Relaxed surfaces of FeSbO2F2 (C2/c)

Miller indices refer to the conventional cell with roughly a = 11.9 Å, b = 5.0 Å, c = 5.5 Å, beta = 103.9°. A slab's termination, or an adsorbate's site, needn't be the most stable one. Unless it was free, the lattice is the bulk crystal's, which may come from another functional.

A (11-1) slab (24 F, 12 Fe, 24 O and 12 Sb atoms), relaxed in r2SCAN+U:
72
Lattice="7.4347 0 0 1.9739 11.7087 0 0 0 25.4854" pbc="T T F"
F 2.401 3.811 7.205
F 7.105 9.665 7.205
Sb 1.099 5.823 7.558
Sb 5.803 11.678 7.558
O 6.949 4.797 7.93
O 4.219 10.651 7.93
O 3.463 1.538 8.871
O 8.167 7.393 8.871
Fe 2.743 3.331 9.011
Fe 7.447 9.186 9.011
F 0.859 2.708 9.082
F 5.563 8.563 9.082
Fe 6.5 3.542 9.19
F 4.606 4.005 9.165
O 2.056 5.242 9.243
Fe 3.77 9.397 9.19
F 1.875 9.859 9.165
O 6.76 11.096 9.243
O 6.086 1.852 10.074
O 3.355 7.707 10.074
Sb 4.485 0.807 10.652
Sb 1.754 6.661 10.652
F 6.963 4.455 10.816
F 4.233 10.309 10.816
F 2.669 3.154 11.013
F 7.373 9.009 11.013
Sb 0.321 0.871 11.145
Sb 5.025 6.725 11.144
O 3.413 5.685 11.713
O 8.117 11.539 11.713
F 4.957 3.415 12.499
F 2.226 9.269 12.499
O 7.558 2.264 12.559
O 4.828 8.118 12.559
Fe 3.095 4.055 12.743
Fe 6.813 4.055 12.743
Fe 4.082 9.91 12.743
Fe 7.8 9.91 12.743
O 6.067 5.847 12.927
O 3.337 11.701 12.927
F 1.234 4.695 12.987
F 5.939 10.55 12.987
O 2.778 2.425 13.773
O 7.482 8.28 13.773
Sb 1.166 1.385 14.341
Sb 5.87 7.24 14.341
F 3.522 4.956 14.472
F 8.226 10.811 14.472
F 6.662 3.656 14.669
F 3.932 9.51 14.669
Sb 4.436 1.45 14.833
Sb 1.706 7.304 14.833
O 2.836 0.404 15.411
O 7.54 6.258 15.411
O 4.135 2.869 16.242
O 8.839 8.723 16.242
F 1.585 4.106 16.32
Fe 7.125 4.568 16.295
F 6.29 9.96 16.32
Fe 4.395 10.422 16.296
F 5.332 5.402 16.404
F 2.602 11.257 16.404
Fe 3.448 4.779 16.474
Fe 8.153 10.634 16.474
O 5.458 0.718 16.614
O 2.728 6.572 16.614
O 6.676 3.314 17.555
O 3.946 9.169 17.555
Sb 5.092 2.287 17.927
Sb 2.362 8.142 17.927
F 3.79 4.3 18.28
F 8.494 10.154 18.28

A (110) slab (24 F, 12 Fe, 24 O and 12 Sb atoms), relaxed in r2SCAN+U:
72
Lattice="5.5136 0 0 -2.8519 12.6008 0 0 0 30.2815" pbc="T T F"
F 2.287 11.138 6.868
Fe 1.917 10.736 8.545
F 0.274 9.868 8.837
F 1.462 3.391 8.925
F 3.104 9.511 9.307
Sb 2.556 0.782 9.718
Sb 1.427 6.873 9.667
O 1.647 12.152 9.69
O 3.077 5.765 9.81
O -1.187 11.727 10.418
O 0.304 5.412 10.494
Fe 0.768 3.567 10.592
O -0.549 7.898 10.592
Fe -0.817 9.747 10.551
O 0.84 1.573 10.661
Sb 5.396 0 11.429
O 3.584 1.233 11.385
Sb 4.059 6.313 11.398
O 2.165 7.563 11.414
F 0.802 10.041 11.659
F 2.277 3.698 11.764
F -0.553 3.455 12.086
F -1.982 9.813 12.142
Fe 1.923 8.834 12.812
Fe 3.402 2.526 12.877
F 1.782 1.584 13.535
F 0.318 7.907 13.539
F 4.559 1.373 13.951
F 3.06 7.707 13.991
O 3.11 3.831 14.293
Sb 1.272 5.073 14.297
O 1.67 10.15 14.27
Sb -0.136 11.368 14.308
O 0.338 3.487 15.088
Fe -0.842 7.86 15.121
O -1.085 9.792 15.091
Fe 0.646 1.55 15.157
O -0.535 5.923 15.191
O -1.963 12.219 15.186
Sb 4.044 4.337 15.982
O 2.207 5.578 15.985
Sb 2.602 10.643 15.97
O 0.796 11.86 16.008
F 2.258 1.703 16.287
F 0.757 8.036 16.329
F 5.001 1.501 16.741
F 3.535 7.826 16.743
Fe 1.915 6.883 17.402
Fe 3.395 0.575 17.466
F -1.065 12.196 18.137
F 0.356 5.954 18.192
F 3.04 5.711 18.514
F 1.663 11.969 18.619
O 3.154 1.846 18.864
Sb 1.259 3.096 18.881
O 1.732 8.174 18.895
Sb -0.08 9.409 18.85
O -1.037 7.836 19.618
O 0.354 1.511 19.686
Fe -0.965 5.843 19.686
Fe -2.23 12.263 19.726
O -0.5 3.998 19.786
O -1.862 10.282 19.859
O 2.24 3.644 20.47
Sb 3.891 2.536 20.611
Sb 2.76 8.627 20.561
O 0.818 9.858 20.589
F -0.636 12.498 20.97
F 3.855 6.017 21.353
F 2.195 12.141 21.441
Fe 0.551 11.275 21.734
F 0.181 10.874 23.412
